Relaxed crystal structures

LaMg3Ir (P21/m), relaxed in r2SCAN:
{"group": "P2_1/m", "cell": {"a": 5.557, "b": 6.012, "c": 7.367, "beta": 108.43}, "sites": [["La", "2e", 0.0988, 0.25, 0.4056], ["Mg", "2e", 0.0316, 0.25, 0.885], ["Mg", "4f", 0.4806, 0.5026, 0.2038], ["Ir", "2e", 0.6744, 0.25, 0.5257]]}

LaRhCd3 (P21/m), relaxed in r2SCAN:
{"group": "P2_1/m", "cell": {"a": 5.395, "b": 5.944, "c": 7.507, "beta": 110.04}, "sites": [["La", "2e", 0.0925, 0.25, 0.4014], ["Rh", "2e", 0.6799, 0.25, 0.518], ["Cd", "2e", 0.0549, 0.25, 0.8843], ["Cd", "4f", 0.4651, 0.5065, 0.1875]]}

LaRhCd3 (Pnma), relaxed in r2SCAN:
{"group": "Pnma", "cell": {"a": 9.234, "b": 4.168, "c": 12.126}, "sites": [["La", "4c", 0.6929, 0.25, -0.0171], ["Rh", "4c", 0.163, 0.25, 0.1287], ["Cd", "4c", 0.0454, 0.25, 0.914], ["Cd", "4c", 0.8353, 0.25, 0.71], ["Cd", "4c", 0.4233, 0.25, 0.2329]]}

LaMgAl3 (I-4m2), relaxed in r2SCAN:
{"group": "I-4m2", "cell": {"a": 4.422, "c": 11.474}, "sites": [["La", "2a", 0, 0, 0], ["Mg", "2c", 0, 0.5, 0.25], ["Al", "2d", 0, 0.5, 0.75], ["Al", "4e", 0, 0, 0.3894]]}

SrLaGa3 (Cmcm), relaxed in r2SCAN:
{"group": "Cmcm", "cell": {"a": 4.526, "b": 27.284, "c": 4.322}, "sites": [["Sr", "4c", 0, 0.201, 0.25], ["La", "4c", 0, 0.9323, 0.25], ["Ga", "4c", 0, 0.3371, 0.25], ["Ga", "4c", 0, 0.523, 0.25], ["Ga", "4c", 0, 0.6138, 0.25]]}

SrLaGa3 (Cmcm), relaxed in r2SCAN:
{"group": "Cmcm", "cell": {"a": 4.699, "b": 26.279, "c": 4.308}, "sites": [["La", "4c", 0, 0.2012, 0.25], ["Sr", "4c", 0, 0.9287, 0.25], ["Ga", "4c", 0, 0.3276, 0.25], ["Ga", "4c", 0, 0.5235, 0.25], ["Ga", "4c", 0, 0.6186, 0.25]]}

LaMgAl3 (I4mm), relaxed in r2SCAN:
{"group": "I4mm", "cell": {"a": 4.385, "c": 11.678}, "sites": [["La", "2a", 0, 0, 0], ["Mg", "2a", 0, 0, 0.3753], ["Al", "2a", 0, 0, 0.6035], ["Al", "4b", 0, 0.5, 0.2331]]}
